Relaxed structures: R3c LiNbO3(11-20) on R-3 ZnSnF6(11-20)

1 cell of LiNbO3(11-20) on 1 of ZnSnF6(11-20), with [1-10-1] along [1-10-1]; the film is strained by +1.3% and −2.2% in the plane and +0.4% along its normal. The learned potential PET-MAD placed the film on the substrate, for up to three pairs of terminations. DFT then relaxed up to 6 Å on each side of the interface, with the rest of the substrate held and the rest of the film rigid, and the same atoms of each slab alone.

The interface (48 F, 16 Li, 16 Nb, 48 O, 8 Sn and 8 Zn atoms), relaxed in r2SCAN+rVV10:
144
Lattice="5.4848 0 0 0.9266 7.3637 0 0 0 56" pbc="T T F"
F 2.641 7.104 7.178
F 5.364 6.766 8.062
F 2.973 1.997 8.242
Sn 3.685 7.358 8.74
Zn 3.315 3.557 9.215
F 3.314 5.417 9.39
F 1.17 0.506 9.842
F 5.126 3.164 9.823
F 3.753 0.467 10.442
F 2.205 3.103 10.755
F 0.733 5.457 10.754
Zn 5.472 0.005 11.364
Sn 0.487 3.679 11.553
F 5.67 1.848 12.197
F 4.224 4.214 12.306
F 2.6 6.84 12.394
F 5.327 6.837 13.034
F 2.968 1.823 13.238
F 1.456 4.231 13.169
Sn 2.742 0 13.977
Zn 3.206 3.682 13.977
F 3.444 5.541 14.717
F 1.05 0.547 14.847
F 4.93 3.14 14.869
F 3.761 0.542 15.586
F 2.155 3.135 15.608
F 6.173 5.504 15.738
Zn 0 0 16.477
Sn 0.463 3.682 16.477
F 0.238 1.859 17.217
F 4.256 4.229 17.347
F 2.651 6.822 17.369
F 1.481 4.223 18.087
F 5.361 6.817 18.108
F 2.968 1.823 18.238
Sn 2.742 0 18.978
Zn 3.206 3.682 18.978
F 3.444 5.541 19.717
F 1.05 0.547 19.847
F 4.93 3.14 19.869
F 3.761 0.542 20.587
F 2.155 3.135 20.608
F 6.173 5.504 20.738
Zn 0 0 21.478
Sn 0.463 3.682 21.478
F 0.258 1.864 22.223
F 4.237 4.204 22.299
F 2.642 6.91 22.448
F 1.533 4.224 23.041
F 5.367 6.804 23.121
F 3.1 1.782 23.414
Zn 3.202 3.667 23.979
Sn 3.703 7.315 24.063
F 5.068 3.583 24.732
F 3.373 5.494 24.682
F 1.17 0.54 25.055
F 3.809 0.115 25.735
F 2.171 3.105 25.661
F 1.27 5.527 26.075
Sn 0.481 3.76 26.469
Zn 0.099 0.05 26.704
F 5.055 2.037 26.721
F 4.78 4.851 27.563
F 1.217 3.098 28.217
O 0.601 0.134 28.501
Li 5.438 1.83 29.192
O 3.843 2.725 29.159
O 2.579 5.17 29.307
Li 4.747 5.005 29.498
Nb 2.424 3.363 29.977
Nb 2.528 6.999 30.041
O 1.677 1.548 30.477
O 4.305 6.661 30.657
O 5.853 3.877 30.764
O 1.494 6.505 31.53
O 3.112 3.787 31.675
O 4.476 1.535 31.867
Nb 5.053 3.453 32.365
Li 2.438 1.926 32.508
Nb 5.363 7.143 32.463
Li 2.856 5.449 32.6
O 4.922 5.222 33.091
O 2.604 0.095 33.338
O 0.961 2.816 33.446
O 5.348 0.088 34.086
O 3.681 2.828 34.082
O 2.178 5.206 34.355
Li 5.122 1.874 35.037
Nb 2.227 3.448 35.043
Li 5.585 5.556 35.022
Nb 2.691 7.13 35.017
O 1.714 1.524 35.704
O 5.8 3.787 35.935
O 4.138 6.496 36.018
O 1.396 6.496 36.608
O 3.057 3.787 36.691
O 4.457 1.524 36.921
Li 2.379 1.874 37.588
Nb 4.97 3.448 37.583
Li 2.843 5.556 37.603
Nb 5.433 7.13 37.609
O 4.92 5.206 38.27
O 2.594 0.106 38.501
O 0.932 2.814 38.584
O 3.675 2.814 39.174
O 5.336 0.105 39.257
O 2.178 5.206 39.487
Nb 2.691 7.13 40.149
Li 5.122 1.874 40.169
Nb 2.227 3.448 40.175
Li 5.585 5.556 40.154
O 1.714 1.524 40.836
O 5.8 3.787 41.067
O 4.138 6.496 41.15
O 1.396 6.496 41.74
O 3.057 3.787 41.823
O 4.457 1.524 42.053
Li 2.379 1.874 42.72
Nb 4.97 3.448 42.715
Li 2.843 5.556 42.735
Nb 5.433 7.13 42.741
O 4.92 5.206 43.402
O 2.607 0.098 43.657
O 0.944 2.831 43.701
O 3.723 2.801 44.315
O 5.353 0.127 44.407
O 2.208 5.201 44.61
Li 5.66 5.487 45.164
Li 5.182 1.938 45.281
Nb 2.572 7.164 45.299
Nb 2.324 3.47 45.351
O 1.768 1.548 45.966
O 5.89 3.82 46.101
O 4.241 6.457 46.12
O 1.545 6.564 46.927
O 3.086 3.792 47.023
O 4.545 1.574 47.25
Nb 5.144 7.066 47.646
Nb 5.155 3.451 47.76
Li 2.267 1.8 47.973
Li 2.799 5.56 48.001
O 4.987 5.212 48.476
O 2.848 0.142 48.712
O 0.954 2.843 48.8

The strained slab of R3c LiNbO3(11-20) alone (16 Li, 16 Nb and 48 O atoms), relaxed in r2SCAN+rVV10:
80
Lattice="5.4848 0 0 0.9266 7.3637 0 0 0 33.6" pbc="T T F"
O 3.807 2.76 6.866
O 2.567 5.178 7.101
O 6.211 7.112 7.051
Li 5.031 1.607 7.621
Li 5.147 5.525 7.633
Nb 2.451 3.373 7.795
O 1.618 1.523 7.938
Nb 2.286 6.937 7.939
O 5.883 3.868 8.643
O 4.144 6.582 8.874
O 3.127 3.704 9.493
O 1.488 6.449 9.567
O 4.543 1.528 9.688
Nb 5.084 3.465 10.271
Nb 5.301 7.149 10.386
Li 2.524 1.989 10.524
Li 2.907 5.456 10.466
O 4.914 5.175 11.051
O 2.617 0.167 11.314
O 0.975 2.8 11.338
O 5.319 0.085 12.043
O 3.659 2.841 11.964
O 2.153 5.207 12.281
Li 5.56 5.558 12.948
Nb 2.666 7.131 12.943
Li 5.097 1.876 12.963
Nb 2.203 3.45 12.969
O 1.69 1.525 13.63
O 5.775 3.789 13.861
O 4.113 6.497 13.944
O 1.371 6.497 14.534
O 3.033 3.788 14.617
O 4.432 1.525 14.847
Li 2.354 1.876 15.514
Nb 4.945 3.449 15.509
Li 2.818 5.557 15.529
Nb 5.408 7.131 15.535
O 4.895 5.207 16.196
O 2.569 0.107 16.427
O 0.908 2.816 16.51
O 3.65 2.815 17.1
O 5.312 0.106 17.183
O 2.153 5.207 17.413
Li 5.097 1.876 18.095
Nb 2.202 3.45 18.101
Li 5.56 5.558 18.08
Nb 2.666 7.131 18.075
O 1.69 1.525 18.762
O 5.775 3.789 18.993
O 4.113 6.497 19.076
O 3.033 3.788 19.749
O 1.371 6.497 19.666
O 4.432 1.525 19.979
Li 2.354 1.876 20.646
Nb 4.945 3.449 20.641
Li 2.818 5.557 20.661
Nb 5.408 7.131 20.667
O 4.895 5.207 21.328
O 2.582 0.099 21.583
O 0.919 2.832 21.627
O 3.698 2.802 22.241
O 5.329 0.129 22.334
O 2.183 5.203 22.536
Li 5.636 5.489 23.09
Li 5.157 1.94 23.207
Nb 2.547 7.166 23.225
Nb 2.3 3.471 23.277
O 1.743 1.55 23.892
O 5.865 3.822 24.026
O 4.216 6.458 24.046
O 3.061 3.793 24.949
O 1.52 6.566 24.853
O 4.521 1.575 25.176
Nb 5.12 7.067 25.572
Nb 5.13 3.452 25.686
Li 2.242 1.802 25.899
Li 2.774 5.562 25.927
O 4.962 5.213 26.402
O 2.824 0.143 26.638
O 0.929 2.844 26.727

The strained slab of R3c LiNbO3(11-20) alone (16 Li, 16 Nb and 48 O atoms), relaxed in r2SCAN+rVV10:
80
Lattice="5.4848 0 0 0.9266 7.3637 0 0 0 34.56" pbc="T T F"
O 5.388 6.997 6.768
O 4.867 3.662 7.374
O 1.158 1.372 7.591
Nb 1.106 7.021 8.006
O 1.633 5.107 8.175
Nb 0.822 3.193 8.252
Li 3.531 4.613 8.33
Li 2.979 1.094 8.381
O 2.849 2.894 9.182
O 4.501 0.161 9.368
O 1.775 0.025 9.801
O 5.604 2.865 9.943
O 4.227 5.076 10.17
Li 0.305 0.983 10.807
Nb 3.636 3.164 10.847
Nb 4.085 6.839 10.865
Li 0.646 4.695 11.006
O 3.682 1.412 11.527
O 2.189 3.81 11.842
O 6.037 6.489 11.782
O 4.948 3.792 12.437
O 3.281 6.497 12.528
O 0.958 1.396 12.759
Li 3.036 1.046 13.426
Nb 0.909 3.154 13.447
Li 3.498 4.728 13.441
Nb 1.372 6.836 13.421
O 1.421 5.078 14.108
O 2.821 2.814 14.339
O 4.482 0.106 14.422
O 1.74 0.106 15.012
O 5.563 2.815 15.095
O 4.164 5.078 15.325
Li 0.293 1.046 16.007
Nb 3.651 3.154 15.987
Li 0.757 4.728 15.992
Nb 4.114 6.836 16.013
O 3.7 1.396 16.674
O 6.026 6.496 16.905
O 2.203 3.788 16.988
O 4.946 3.788 17.578
O 3.284 6.497 17.66
O 0.958 1.396 17.891
Li 3.036 1.046 18.558
Nb 0.909 3.154 18.579
Li 3.498 4.728 18.573
Nb 1.372 6.836 18.553
O 1.421 5.078 19.24
O 2.821 2.814 19.471
O 4.482 0.106 19.554
O 1.74 0.106 20.144
O 5.563 2.815 20.227
O 4.164 5.078 20.457
Li 0.293 1.046 21.139
Nb 3.651 3.154 21.119
Li 0.757 4.728 21.124
Nb 4.114 6.836 21.145
O 3.7 1.396 21.806
O 6.026 6.496 22.038
O 2.209 3.801 22.128
O 4.938 3.82 22.718
O 3.298 6.5 22.79
O 0.939 1.413 23.035
Li 3.38 4.695 23.546
Nb 0.894 3.168 23.707
Nb 1.344 6.84 23.692
Li 3.045 0.973 23.756
O 1.483 5.079 24.391
O 2.865 2.87 24.614
O 4.528 0.039 24.767
O 1.761 0.163 25.203
O 5.595 2.899 25.373
Li 0.234 1.102 26.143
Li 0.788 4.608 26.212
Nb 3.566 3.19 26.304
O 4.383 5.107 26.381
Nb 3.859 7.019 26.555
O 3.908 1.378 26.981
O 2.128 3.67 27.183
O 2.67 6.998 27.809
